Relaxed point defects in ZnBeSe2 (Pmc21)

Each is one defect in a periodic cell, named by the atoms that it adds and removes. Nearby atoms may have rearranged, and its site needn't be the most stable one. Unless it was free, the lattice is the bulk crystal's, which may come from another functional.

Zn in place of one Se atom (Be32Se63Zn33, charge -4), loosely relaxed in r2SCAN:
128
Lattice="-7.6086 0 6.2791 7.6086 0 6.2791 0 26.6157 0" pbc="T T T"
Zn -0.002 7.771 0.05
Zn 0.001 14.451 0.011
Zn 0.002 1.666 1.354
Zn 0.008 25.809 1.793
Se -1.898 17.557 2.217
Se 1.899 17.559 2.217
Se 0.004 21.043 2.208
Se -1.94 4.812 2.308
Se 1.932 4.812 2.306
Se -1.905 10.97 2.265
Se 1.9 10.969 2.261
Se -1.87 24.066 2.369
Se 1.88 24.067 2.362
Se -0.001 7.873 2.51
Se 0.002 14.492 2.451
Zn -1.708 2.28 3.039
Zn 1.701 2.277 3.05
Be -0.003 5.649 3.14
Be -1.899 15.547 3.115
Be 1.903 15.548 3.115
Zn 0 18.823 3.11
Be -1.908 22.039 3.057
Be 1.915 22.042 3.059
Be -3.807 5.674 3.163
Be 3.798 5.674 3.162
Be -1.911 8.889 3.165
Be 1.907 8.892 3.166
Zn -0.001 12.146 3.168
Zn -3.806 12.152 3.165
Zn 3.801 12.153 3.164
Zn -3.69 25.446 3.174
Zn 3.702 25.445 3.172
Zn -0.009 0.694 3.559
Se -1.918 21.86 5.348
Se -5.718 9.06 5.425
Se -1.902 9.051 5.419
Se 1.898 9.051 5.421
Se 5.715 9.062 5.422
Se -5.706 15.642 5.367
Se -1.897 15.648 5.366
Se 1.9 15.648 5.366
Se 5.708 15.642 5.366
Se -5.685 21.813 5.353
Se 5.693 21.815 5.352
Se 1.924 21.861 5.35
Se -0.004 5.549 5.454
Se -3.82 5.574 5.453
Se 3.814 5.575 5.453
Se 0.004 25.322 5.47
Se -1.992 2.6 5.614
Se 1.988 2.599 5.617
Se -3.805 12.122 5.605
Se -0.002 12.117 5.605
Se 3.804 12.123 5.605
Se -3.801 18.73 5.565
Se 3.806 18.731 5.566
Se 0.003 18.764 5.571
Se -3.772 25.525 5.58
Se 3.784 25.523 5.578
Se -5.853 2.468 5.673
Se 5.851 2.469 5.672
Zn -0.002 1.203 6.057
Be -5.705 17.706 6.24
Be -1.894 17.714 6.241
Be 1.899 17.713 6.241
Be 5.709 17.706 6.24
Be -3.783 20.918 6.195
Be 3.792 20.919 6.194
Be 0.003 20.98 6.185
Zn -5.658 24.18 6.209
Zn 5.668 24.18 6.22
Be -5.696 4.54 6.319
Be 5.689 4.541 6.32
Zn -3.813 7.786 6.325
Zn -0.002 7.767 6.319
Zn 3.811 7.789 6.325
Be -5.711 11.066 6.291
Be -1.904 11.057 6.292
Be 1.901 11.06 6.29
Be 5.707 11.066 6.293
Zn 0.001 14.45 6.283
Zn -3.8 14.454 6.285
Zn 3.803 14.455 6.286
Zn -1.864 24.219 6.307
Zn 1.874 24.225 6.31
Zn -3.864 1.315 6.374
Zn 3.863 1.314 6.374
Be -1.941 4.596 6.363
Be 1.934 4.596 6.361
Se -1.899 10.979 8.542
Se 1.895 10.978 8.541
Se -1.888 17.562 8.497
Se 1.892 17.56 8.496
Se -3.794 21.025 8.488
Se 3.799 21.025 8.488
Se 0.004 21.086 8.481
Se -0.002 1.119 8.578
Se -1.898 4.753 8.632
Se 1.891 4.751 8.629
Se -3.802 14.498 8.727
Se 0 14.498 8.725
Se 3.804 14.497 8.727
Se -1.956 24.107 8.726
Se 1.965 24.107 8.728
Se -3.743 1.133 8.764
Se 3.737 1.132 8.764
Se -3.787 7.881 8.784
Se -0.002 7.871 8.786
Se 3.78 7.883 8.784
Be -1.9 8.906 9.448
Zn -0.002 12.16 9.446
Be 1.9 15.549 9.393
Be -1.898 15.551 9.393
Zn -3.799 18.804 9.385
Zn 3.8 18.805 9.384
Zn 0.002 18.854 9.376
Be -1.913 22.039 9.362
Be 1.92 22.039 9.363
Zn 0.004 25.431 9.355
Be -0.002 5.671 9.456
Be 1.894 8.907 9.45
Zn -1.846 2.351 9.554
Zn 1.842 2.351 9.555
Se -0.004 5.554 11.735
Se 0.002 18.747 11.842
Se 0.004 25.357 11.752
Se -0.002 12.123 11.885
Be 0.003 20.935 12.479

Zn in place of one Se atom (Be32Se63Zn33, charge -1, atomic moments summing to 0.6 μB), relaxed in r2SCAN:
128
Lattice="-7.6086 0 6.2791 7.6086 0 6.2791 0 26.6157 0" pbc="T T T"
Zn 0 14.46 0.036
Se -1.904 4.81 2.23
Se 1.908 4.827 2.231
Se -1.913 10.968 2.238
Se 1.908 10.966 2.238
Zn 0.066 0.814 2.303
Se -1.904 17.579 2.26
Se 1.904 17.578 2.26
Se 0 21.043 2.283
Se -0.004 7.891 2.453
Se -0.001 14.492 2.475
Se -1.936 24.04 2.452
Se 1.942 24.027 2.451
Be -0.003 5.749 3.071
Be -1.913 8.916 3.124
Be 1.909 8.914 3.124
Be -1.904 15.543 3.143
Be 1.903 15.543 3.143
Be -1.925 21.972 3.138
Be 1.929 21.963 3.138
Zn -3.818 12.148 3.164
Zn -0.003 12.144 3.163
Zn 3.813 12.148 3.163
Zn -3.809 18.787 3.171
Zn 0 18.786 3.173
Zn 3.809 18.786 3.171
Zn 0.006 25.285 3.151
Zn -3.731 25.507 3.173
Zn 3.732 25.503 3.168
Zn -1.285 2.633 3.259
Zn 1.28 2.684 3.277
Se -3.796 5.541 5.392
Se 0.002 5.53 5.387
Se 3.797 5.542 5.394
Se -5.707 9.029 5.376
Se -1.904 9.029 5.377
Se 1.902 9.029 5.377
Se 5.705 9.03 5.375
Se -5.708 15.66 5.394
Se -1.901 15.66 5.393
Se 1.9 15.661 5.393
Se 5.707 15.659 5.393
Se -5.701 21.886 5.419
Se -1.908 21.883 5.424
Se 1.908 21.882 5.424
Se 5.701 21.888 5.423
Se -5.704 2.5 5.513
Se 5.709 2.493 5.521
Se -1.915 2.459 5.646
Se -3.805 12.121 5.604
Se -0.002 12.119 5.602
Se 3.801 12.12 5.603
Se -3.803 18.774 5.625
Se -0.001 18.785 5.63
Se 3.804 18.774 5.625
Se -3.815 25.506 5.592
Se -0.002 25.452 5.592
Se 3.81 25.503 5.587
Se 1.921 2.463 5.651
Be -5.705 4.593 6.237
Be 5.706 4.591 6.238
Be -1.9 4.569 6.274
Be 1.903 4.572 6.282
Zn -3.805 7.804 6.277
Zn 0 7.797 6.27
Zn 3.804 7.804 6.276
Be -5.706 11.064 6.267
Be -1.902 11.062 6.268
Be 1.898 11.062 6.268
Be 5.703 11.064 6.267
Zn -3.804 14.464 6.313
Zn 0 14.46 6.313
Zn 3.802 14.464 6.313
Be -5.707 17.713 6.286
Be -1.9 17.713 6.289
Be 1.9 17.714 6.289
Be 5.707 17.712 6.286
Be -3.803 20.929 6.269
Be 0 20.947 6.274
Be 3.803 20.93 6.27
Zn -5.712 24.19 6.318
Zn -1.913 24.192 6.304
Zn 1.909 24.192 6.305
Zn 5.707 24.192 6.318
Zn -3.861 1.21 6.39
Zn 0.001 1.176 6.362
Zn 3.867 1.201 6.384
Se -1.911 4.712 8.542
Se 1.911 4.714 8.548
Se 1.895 10.948 8.517
Se -1.898 10.952 8.517
Se -1.892 17.585 8.542
Se 1.892 17.586 8.542
Se -3.782 21.036 8.559
Se 3.787 21.039 8.56
Se 0 21.11 8.564
Se -3.796 7.85 8.737
Se -0.002 7.818 8.731
Se 3.796 7.846 8.736
Se -1.957 24.158 8.723
Se 1.959 24.16 8.724
Se -0.004 1.128 8.762
Se -4.145 1.214 8.774
Se 4.144 1.218 8.768
Se -3.799 14.497 8.753
Se 0 14.488 8.754
Se 3.798 14.496 8.753
Zn -2.061 2.374 9.384
Zn 2.056 2.372 9.374
Be -3.797 5.693 9.382
Be -0.002 5.653 9.387
Be 3.804 5.689 9.381
Be -1.898 8.895 9.4
Be 1.896 8.891 9.401
Zn -0.001 12.142 9.445
Be -1.895 15.547 9.422
Be 1.896 15.548 9.422
Zn 0 18.835 9.443
Be -1.918 22.049 9.421
Be 1.918 22.049 9.419
Zn 0 25.383 9.4
Se 0 5.547 11.668
Se -0.002 25.419 11.788
Se -0.001 12.119 11.884
Se 0 18.782 11.899
Zn 0.002 1.17 12.523
Be 0.001 20.937 12.548
Zn -0.002 7.81 12.555

Zn in place of one Se atom (Be32Se63Zn33, charge -3, atomic moments summing to 0.5 μB), relaxed in r2SCAN:
128
Lattice="-7.6086 0 6.2791 7.6086 0 6.2791 0 26.6157 0" pbc="T T T"
Zn 0.004 14.453 0.035
Be 0.001 20.948 0.006
Zn -0.244 1.525 0.266
Se -1.907 4.804 2.17
Se 1.922 4.836 2.2
Se -1.9 10.966 2.23
Se 1.911 10.964 2.227
Zn 0.489 0.712 2.289
Se -1.903 17.567 2.266
Se 1.904 17.568 2.27
Se 0 21.029 2.301
Se 0.001 7.885 2.447
Se 0.002 14.491 2.481
Se 1.941 23.953 2.48
Se -1.898 24.051 2.485
Zn -1.132 2.407 2.741
Be -0.004 5.695 3.033
Be -1.905 8.901 3.115
Be 1.912 8.901 3.112
Be -1.903 15.542 3.143
Be 1.907 15.541 3.142
Zn -3.803 12.136 3.16
Zn 0.007 12.136 3.16
Zn 3.815 12.136 3.158
Zn -3.809 18.792 3.177
Zn -0.002 18.792 3.181
Zn 3.819 18.775 3.181
Be 1.946 21.933 3.161
Be -1.92 22.002 3.16
Zn -3.72 25.506 3.203
Zn 3.704 25.484 3.181
Zn 0.054 25.34 3.253
Zn 1.28 2.668 3.378
Se -0.007 5.516 5.347
Se 5.573 2.597 5.369
Se -3.798 5.53 5.356
Se 3.759 5.592 5.357
Se -5.704 9.025 5.371
Se -1.9 9.03 5.369
Se 1.888 9.042 5.367
Se 5.708 9.038 5.37
Se -5.706 15.661 5.394
Se -1.901 15.66 5.393
Se 1.901 15.661 5.395
Se 5.711 15.657 5.393
Se -1.95 2.445 5.503
Se -5.775 2.511 5.492
Se -5.705 21.893 5.451
Se -1.911 21.882 5.45
Se 1.913 21.878 5.455
Se 5.701 21.89 5.456
Se -3.799 12.116 5.603
Se 0 12.125 5.603
Se 3.805 12.123 5.603
Se -3.804 18.768 5.634
Se 0 18.778 5.645
Se 3.807 18.767 5.638
Se -3.839 25.515 5.625
Se 3.797 25.501 5.606
Se 1.918 2.479 5.735
Se -0.033 25.432 5.684
Be -1.907 4.504 6.218
Be -5.702 4.567 6.205
Be 5.651 4.632 6.189
Zn -0.005 7.749 6.248
Zn -0.072 1.224 6.341
Be 1.895 4.578 6.286
Zn -3.798 7.757 6.257
Zn 3.791 7.809 6.273
Be -5.698 11.042 6.259
Be -1.897 11.045 6.261
Be 1.896 11.055 6.261
Be 5.708 11.054 6.258
Zn -3.803 14.454 6.309
Zn 0 14.457 6.314
Zn 3.805 14.459 6.312
Be -5.706 17.714 6.294
Be -1.902 17.711 6.296
Be 1.902 17.715 6.298
Be 5.71 17.712 6.294
Be -3.806 20.941 6.285
Be 3.806 20.941 6.293
Be 0.002 20.959 6.289
Zn 5.734 24.25 6.342
Zn 3.869 1.222 6.402
Zn -3.874 1.293 6.379
Zn -1.956 24.221 6.365
Zn 1.901 24.231 6.355
Zn -5.774 24.259 6.356
Se -1.913 4.727 8.486
Se 1.908 4.742 8.537
Se -1.889 10.961 8.509
Se 1.905 10.954 8.511
Se -1.884 17.569 8.548
Se 1.892 17.577 8.55
Se -3.764 21.005 8.579
Se 3.79 21.037 8.585
Se 0.004 21.101 8.581
Se 0.01 1.106 8.746
Se 0.002 7.833 8.716
Se -3.785 7.872 8.719
Se 3.799 7.858 8.729
Se -4.158 1.17 8.758
Se 4.122 1.192 8.768
Se -3.797 14.489 8.757
Se 0.004 14.487 8.759
Se 3.801 14.488 8.757
Se -1.952 24.135 8.78
Se 1.952 24.145 8.773
Zn -2.06 2.312 9.243
Be -3.804 5.689 9.337
Zn 2.056 2.34 9.377
Be -0.008 5.644 9.354
Be 3.815 5.658 9.35
Be -1.89 8.894 9.392
Be 1.9 8.885 9.397
Zn 0.011 12.136 9.441
Be -1.892 15.545 9.423
Be 1.9 15.548 9.424
Zn 0.002 18.845 9.451
Be -1.911 22.052 9.455
Be 1.918 22.06 9.453
Zn -0.005 25.398 9.509
Se -0.014 5.557 11.634
Se 0.007 12.117 11.882
Se 0.001 18.774 11.914
Se -0.027 25.539 11.879
Zn -0.001 7.78 12.547

Be in place of one Se atom (Be33Se63Zn32, charge +2), loosely relaxed in r2SCAN:
128
Lattice="-7.6086 0 6.2791 7.6086 0 6.2791 0 26.6157 0" pbc="T T T"
Zn 0.016 14.47 0.024
Zn -0.202 1.238 0.642
Be -1.832 0.07 2.118
Se -1.835 4.668 2.23
Se 1.914 4.79 2.238
Se -1.885 10.943 2.234
Se 1.924 10.944 2.234
Se -1.901 17.602 2.241
Se 1.912 17.606 2.239
Se -0.007 21.109 2.261
Se -1.936 24.438 2.317
Se 1.963 24.122 2.386
Se 0.017 7.826 2.453
Se 0.011 14.495 2.463
Zn -1.541 2.339 2.873
Be -3.769 5.651 3.119
Be 0.007 5.717 3.122
Be -1.884 8.904 3.123
Be 1.924 8.906 3.125
Be -1.891 15.538 3.133
Be 1.909 15.542 3.133
Be 1.919 21.995 3.128
Zn 2.253 2.678 3.21
Zn -3.785 12.145 3.164
Zn 0.019 12.143 3.163
Zn 3.825 12.147 3.164
Zn -3.802 18.776 3.158
Zn 0.006 18.766 3.155
Zn 3.817 18.777 3.154
Be -1.898 21.793 3.186
Zn 0.112 25.219 3.254
Se -1.877 2.45 5.36
Se -3.794 5.493 5.386
Se 0.018 5.537 5.398
Se 3.821 5.534 5.389
Se -5.679 9.01 5.374
Se -1.886 9.017 5.372
Se 1.925 9.018 5.374
Se 5.726 9.021 5.373
Se -5.692 15.676 5.379
Se -1.889 15.677 5.378
Se 1.918 15.677 5.379
Se 5.719 15.676 5.378
Se -5.717 21.907 5.396
Se -1.898 21.909 5.402
Se 1.905 21.905 5.4
Se 5.711 21.906 5.391
Se 1.872 2.478 5.537
Se 3.781 25.507 5.536
Se 5.723 2.466 5.578
Se -3.787 12.123 5.603
Se 0.018 12.123 5.602
Se 3.822 12.122 5.603
Se -3.8 18.806 5.604
Se 0.006 18.8 5.601
Se 3.814 18.805 5.605
Se -3.822 25.493 5.614
Se -0.002 25.538 5.564
Se -5.846 2.402 5.769
Zn 5.74 24.2 6.102
Zn -3.782 1.244 6.216
Zn 3.783 1.217 6.235
Be -5.706 4.594 6.239
Be -1.877 4.575 6.185
Be 1.917 4.615 6.24
Be 5.719 4.612 6.228
Be 3.813 20.93 6.241
Zn -5.768 24.176 6.242
Zn -0.053 1.245 6.287
Zn -7.588 7.835 6.276
Zn -3.777 7.816 6.273
Zn 0.018 7.846 6.286
Zn 3.828 7.839 6.286
Be -5.687 11.073 6.266
Be -1.885 11.077 6.267
Be 1.921 11.075 6.268
Be 5.726 11.079 6.267
Zn -3.789 14.469 6.305
Zn 0.016 14.47 6.303
Zn 3.82 14.469 6.304
Be -5.701 17.713 6.267
Be -1.895 17.711 6.27
Be 1.912 17.714 6.266
Be 5.715 17.712 6.268
Be -3.818 20.926 6.258
Be 0.016 20.915 6.26
Zn -1.902 24.184 6.271
Zn 1.901 24.172 6.268
Se -1.88 4.683 8.5
Se 1.933 4.689 8.546
Se -1.88 10.948 8.513
Se 1.926 10.932 8.515
Se -1.897 17.59 8.519
Se 1.91 17.605 8.517
Se -3.799 21.085 8.541
Se -0.005 21.071 8.54
Se 3.814 21.122 8.538
Se -3.79 1.127 8.647
Se 0.04 1.126 8.678
Se 3.836 1.095 8.698
Se -3.772 7.83 8.729
Se 0.024 7.812 8.734
Se 3.839 7.782 8.739
Se -3.798 14.498 8.743
Se 0.016 14.499 8.742
Se 3.816 14.498 8.743
Se 1.817 24.124 8.699
Se -1.877 24.159 8.701
Zn -1.858 2.437 9.422
Be -3.751 5.719 9.38
Be 0.012 5.692 9.376
Be -1.873 8.911 9.402
Be 1.93 8.888 9.405
Zn 0.026 12.147 9.438
Be -1.893 15.531 9.411
Be 1.917 15.542 9.412
Zn 0 18.769 9.432
Be -1.897 22.015 9.381
Be 1.876 21.999 9.403
Zn -3.773 25.436 9.422
Zn 3.612 25.383 9.543
Zn -0.025 25.471 9.518
Zn 1.711 2.556 9.634
Se 0.011 5.531 11.66
Se 0.021 12.123 11.879
Se 0.004 18.801 11.883
Se 0.004 25.639 11.933
Be -0.003 20.923 12.518

Be in place of one Se atom (Be33Se63Zn32, charge -2), loosely relaxed in r2SCAN:
128
Lattice="-7.6086 0 6.2791 7.6086 0 6.2791 0 26.6157 0" pbc="T T T"
Zn -0.008 14.452 0.016
Zn 0.142 1.314 0.322
Se 1.873 4.675 2.207
Se -1.92 4.802 2.229
Se -1.908 10.95 2.227
Se 1.904 10.951 2.228
Be -0.854 0.969 2.265
Se -1.911 17.577 2.251
Se 1.91 17.577 2.252
Se 0.006 21.04 2.278
Se 0.006 7.853 2.441
Se -0.005 14.49 2.46
Se -1.859 24.017 2.46
Se 1.826 24.153 2.467
Zn 1.01 2.121 2.653
Be 0.017 5.675 3.037
Be -1.907 8.881 3.111
Be 1.906 8.882 3.11
Zn -0.003 12.138 3.15
Be -1.91 15.545 3.129
Be 1.902 15.543 3.129
Be -1.918 21.979 3.133
Be 1.887 22.076 3.135
Zn -3.679 25.415 3.147
Zn -0.087 25.757 3.096
Zn -3.813 12.138 3.15
Zn 3.809 12.137 3.15
Zn -3.824 18.796 3.158
Zn 0.003 18.796 3.156
Zn 3.802 18.839 3.154
Zn 3.735 25.451 3.161
Zn -1.244 2.726 3.509
Se -5.645 2.482 5.432
Se -3.782 5.537 5.374
Se 0.005 5.499 5.368
Se 3.796 5.498 5.374
Se -5.709 9.019 5.365
Se -1.899 9.011 5.369
Se 1.902 9.012 5.367
Se 5.705 9.002 5.368
Se -5.714 15.657 5.381
Se -1.907 15.663 5.382
Se 1.897 15.659 5.381
Se 5.701 15.661 5.382
Se -5.706 21.902 5.425
Se -1.907 21.889 5.428
Se 1.904 21.902 5.424
Se 5.708 21.904 5.418
Se 1.915 2.417 5.458
Se 5.777 2.463 5.485
Se -3.804 12.11 5.593
Se -0.003 12.111 5.593
Se 3.801 12.108 5.593
Se -3.811 18.781 5.617
Se -0.002 18.785 5.617
Se 3.8 18.784 5.612
Se -3.795 25.487 5.564
Se 0.031 25.469 5.582
Se 3.844 25.492 5.582
Se -1.916 2.467 5.786
Be 1.905 4.473 6.211
Be 5.704 4.528 6.22
Be -5.67 4.556 6.228
Zn 3.842 1.246 6.283
Be -1.902 4.579 6.307
Zn 0.004 7.747 6.251
Zn 3.799 7.746 6.255
Zn -3.807 7.774 6.27
Be -5.708 11.045 6.255
Be -1.901 11.038 6.256
Be 1.898 11.04 6.256
Be 5.702 11.035 6.253
Zn -3.809 14.454 6.293
Zn -0.007 14.454 6.294
Zn 3.799 14.452 6.294
Be -5.712 17.72 6.277
Be -1.906 17.725 6.279
Be 1.897 17.722 6.276
Be 5.701 17.722 6.275
Be -3.807 20.958 6.269
Be -0.001 20.964 6.266
Be 3.802 20.956 6.26
Zn -5.721 24.236 6.334
Zn -1.867 24.239 6.296
Zn 1.925 24.24 6.306
Zn 5.762 24.242 6.343
Zn -3.865 1.169 6.38
Zn 0.079 1.169 6.353
Se 1.932 4.69 8.495
Se -1.906 10.925 8.508
Se 1.889 10.951 8.508
Se -1.904 17.595 8.533
Se 1.883 17.576 8.53
Se -1.909 4.722 8.556
Se 3.783 21.041 8.557
Se -3.81 21.097 8.559
Se -0.002 21.109 8.561
Se 0.09 1.136 8.747
Se 4.336 1.105 8.677
Se -3.814 7.805 8.728
Se 0.006 7.797 8.717
Se 3.788 7.846 8.719
Se -3.804 14.488 8.737
Se -0.013 14.488 8.738
Se 3.795 14.488 8.737
Se -1.915 24.176 8.721
Se 1.952 24.159 8.729
Se -4.107 1.158 8.754
Zn 2.179 2.358 9.314
Zn -2.012 2.354 9.367
Be -3.85 5.608 9.362
Be 0.012 5.617 9.382
Be 3.809 5.678 9.354
Be -1.905 8.848 9.393
Be 1.893 8.882 9.389
Zn -0.017 12.138 9.43
Be 1.888 15.542 9.408
Be -1.908 15.556 9.408
Zn -0.004 18.847 9.433
Be -1.913 22.082 9.419
Be 1.918 22.066 9.422
Zn 0.028 25.43 9.481
Se 0.016 5.511 11.655
Se -0.006 12.108 11.872
Se -0.004 18.782 11.89
Se 0.026 25.536 11.859
Zn 0.005 7.756 12.539
Be -0.002 20.952 12.541

Be in place of one Se atom (Be33Se63Zn32, charge -4), loosely relaxed in r2SCAN:
128
Lattice="-7.6086 0 6.2791 7.6086 0 6.2791 0 26.6157 0" pbc="T T T"
Zn 0.005 14.457 0.006
Zn 0.009 1.339 0.372
Be -0.976 0.808 2.226
Se 1.88 4.734 2.204
Se -1.926 4.818 2.205
Se -1.919 10.953 2.226
Se 1.899 10.96 2.221
Se -1.893 17.586 2.258
Se 1.925 17.574 2.251
Se 0.035 21.036 2.283
Se -0.007 7.868 2.436
Se 0.005 14.493 2.46
Se -1.811 24.027 2.487
Se 1.883 24.106 2.474
Zn 0.973 1.499 2.801
Be 0.027 5.668 3.02
Be -1.915 8.878 3.108
Be 1.892 8.888 3.103
Zn -0.009 12.135 3.143
Be -1.897 15.557 3.129
Be 1.916 15.55 3.129
Be -1.887 21.985 3.136
Be 1.929 22.051 3.142
Zn -3.644 25.447 3.149
Zn -3.819 18.803 3.158
Zn 0.024 18.802 3.158
Zn 3.768 25.467 3.165
Zn 0.047 25.754 3.152
Zn -1.173 2.677 3.344
Se -3.817 5.529 5.357
Se -0.017 5.514 5.355
Se 3.763 5.528 5.359
Se -5.72 9.028 5.361
Se -1.913 9.009 5.362
Se 1.884 9.021 5.361
Se 5.688 9.019 5.363
Se -5.703 15.681 5.375
Se -1.897 15.677 5.382
Se 1.91 15.674 5.381
Se 5.713 15.681 5.379
Se -5.673 21.895 5.435
Se -1.884 21.889 5.435
Se 1.933 21.897 5.433
Se 5.73 21.91 5.435
Se 1.894 2.431 5.477
Se -5.741 2.495 5.48
Se 5.709 2.526 5.458
Se -3.809 12.11 5.591
Se -0.012 12.105 5.587
Se 3.791 12.113 5.59
Se -3.788 18.78 5.624
Se 0.02 18.79 5.618
Se 3.82 18.788 5.623
Se -3.771 25.509 5.575
Se 0.052 25.462 5.63
Se 3.874 25.515 5.591
Se -1.942 2.486 5.693
Be 1.876 4.488 6.22
Be 5.671 4.561 6.198
Zn 3.818 1.299 6.345
Be -5.713 4.56 6.254
Be -1.925 4.574 6.281
Zn -0.009 7.744 6.251
Zn -3.822 7.752 6.258
Zn 3.777 7.75 6.26
Be -5.717 11.042 6.251
Be -1.907 11.02 6.25
Be 1.886 11.033 6.25
Be 5.689 11.037 6.253
Zn -3.804 14.459 6.284
Zn 0.005 14.453 6.284
Zn 3.813 14.457 6.286
Be -5.69 17.731 6.277
Be -1.885 17.726 6.283
Be 1.913 17.721 6.282
Be 5.719 17.734 6.284
Be -7.587 20.963 6.268
Be -3.78 20.955 6.274
Be 0.024 20.975 6.271
Be 3.834 20.964 6.271
Zn -5.689 24.253 6.336
Zn -1.863 24.251 6.318
Zn 1.974 24.254 6.323
Zn -3.896 1.242 6.378
Zn 0.038 1.22 6.37
Zn 5.796 24.282 6.37
Se 1.89 4.707 8.495
Se -1.926 4.758 8.523
Se -1.913 10.929 8.494
Se 1.884 10.948 8.497
Se -1.872 17.588 8.535
Se 1.89 17.575 8.53
Se 3.819 21.048 8.566
Se -3.778 21.07 8.569
Se 0.031 21.111 8.564
Se 4.234 1.133 8.72
Se -3.825 7.84 8.716
Se -0.013 7.831 8.713
Se 3.78 7.85 8.722
Se -3.79 14.508 8.737
Se 0.003 14.489 8.739
Se 3.805 14.504 8.737
Se -1.902 24.14 8.737
Se 1.997 24.144 8.739
Se -0.012 1.125 8.756
Se -4.109 1.151 8.757
Zn 2.077 2.292 9.321
Zn -2.06 2.364 9.333
Be -3.879 5.637 9.331
Be 3.782 5.656 9.344
Be -0.005 5.625 9.354
Be -1.921 8.867 9.383
Be 1.882 8.883 9.385
Zn -3.798 12.147 9.413
Zn -0.025 12.135 9.419
Zn 3.782 12.143 9.418
Be -1.884 15.56 9.407
Be 1.894 15.554 9.406
Zn -3.777 18.815 9.437
Zn 0.016 18.857 9.434
Be -1.89 22.069 9.437
Be 1.954 22.071 9.433
Zn 0.048 25.416 9.464
Se -0.014 5.537 11.632
Se 0.064 25.503 11.834
Se -0.013 12.111 11.872
Se 0.014 18.79 11.895
Zn -0.01 7.759 12.533

Be in place of one Se atom (Be33Se63Zn32, charge +1, atomic moments summing to 0.5 μB), relaxed in r2SCAN:
128
Lattice="-7.6086 0 6.2791 7.6086 0 6.2791 0 26.6157 0" pbc="T T T"
Zn 0.02 14.47 0.019
Zn -0.324 1.058 0.453
Be -1.729 0.084 2.078
Se -1.883 10.936 2.239
Se 1.92 10.939 2.238
Se -1.89 17.605 2.236
Se 1.911 17.609 2.236
Se -1.82 4.594 2.264
Se 1.911 4.746 2.261
Se -0.006 21.125 2.251
Se -1.863 24.367 2.346
Se 1.824 24.237 2.43
Se 0.012 7.811 2.463
Se 0.014 14.498 2.46
Zn -1.487 2.231 3.041
Be -3.76 5.605 3.13
Be 0.002 5.679 3.124
Be -1.887 8.885 3.129
Be 1.919 8.891 3.129
Be -1.889 15.55 3.129
Be 1.913 15.553 3.13
Zn -3.781 18.819 3.142
Zn 0.009 18.808 3.141
Be -1.875 22.004 3.135
Be 1.878 22.082 3.119
Zn 3.797 25.388 3.141
Zn 2.166 2.591 3.229
Zn -3.782 12.145 3.159
Zn 0.019 12.146 3.16
Zn 3.824 12.145 3.159
Zn 0.084 25.779 3.207
Se -3.811 5.484 5.407
Se 0.009 5.531 5.41
Se 3.806 5.533 5.418
Se -5.688 9.015 5.377
Se -1.89 9.01 5.381
Se 1.918 9.019 5.381
Se 5.724 9.019 5.379
Se -5.688 15.678 5.377
Se -1.886 15.678 5.377
Se 1.918 15.678 5.378
Se 5.723 15.675 5.376
Se -5.703 21.91 5.396
Se -1.891 21.922 5.38
Se 1.908 21.909 5.388
Se 5.713 21.898 5.376
Se -1.899 2.45 5.475
Se 5.679 2.498 5.527
Se 3.81 25.501 5.534
Se 1.846 2.455 5.565
Se -3.787 12.122 5.6
Se 0.015 12.12 5.601
Se 3.821 12.123 5.6
Se -3.79 18.809 5.596
Se 0.011 18.804 5.594
Se 3.816 18.808 5.595
Se -3.81 25.493 5.571
Se 0.025 25.515 5.578
Se -5.896 2.371 5.768
Zn -3.835 1.225 6.231
Be -1.89 4.57 6.226
Be -3.807 20.947 6.242
Be 0.013 20.94 6.242
Be 3.818 20.948 6.235
Zn -1.891 24.2 6.243
Zn 5.738 24.185 6.168
Zn -0.064 1.184 6.346
Zn 3.793 1.204 6.256
Be -5.726 4.547 6.257
Be 1.903 4.584 6.258
Be 5.714 4.586 6.251
Zn -7.589 7.819 6.284
Zn -3.794 7.797 6.275
Zn 0.017 7.823 6.294
Zn 3.821 7.825 6.295
Be -5.688 11.069 6.268
Be -1.888 11.067 6.269
Be 1.919 11.07 6.269
Be 5.723 11.071 6.268
Zn -3.786 14.472 6.3
Zn 0.018 14.471 6.299
Zn 3.822 14.472 6.299
Be -5.694 17.727 6.262
Be -1.89 17.727 6.266
Be 1.917 17.728 6.264
Be 5.717 17.725 6.262
Zn -5.718 24.179 6.288
Zn 1.926 24.181 6.252
Se -1.89 4.704 8.518
Se -1.879 10.944 8.517
Se 1.929 10.927 8.519
Se -1.896 17.606 8.519
Se 1.921 17.613 8.517
Se -3.826 21.127 8.529
Se 0.002 21.084 8.529
Se 3.835 21.138 8.532
Se 1.932 4.666 8.564
Se -3.822 1.102 8.66
Se 0.04 1.133 8.725
Se 3.884 1.101 8.697
Se -3.782 7.819 8.735
Se 0.025 7.805 8.745
Se 3.843 7.76 8.748
Se -3.793 14.498 8.74
Se 0.018 14.502 8.739
Se 3.819 14.497 8.74
Se 1.863 24.121 8.671
Se -1.898 24.151 8.673
Zn -1.894 2.431 9.399
Be -3.765 5.697 9.405
Be 0.015 5.668 9.394
Be -1.878 8.896 9.407
Be 1.933 8.871 9.407
Zn 0.029 12.146 9.435
Be -1.892 15.55 9.406
Be 1.922 15.556 9.407
Zn -3.8 18.822 9.416
Zn 0.01 18.799 9.424
Be -1.903 22.03 9.369
Be 1.897 22.02 9.394
Zn -0.006 25.431 9.442
Zn 3.699 25.37 9.477
Zn 1.802 2.485 9.633
Se 0.006 5.529 11.68
Se 0.032 25.509 11.826
Se 0.019 12.12 11.877
Se 0.01 18.802 11.879
Be 0.003 20.942 12.513
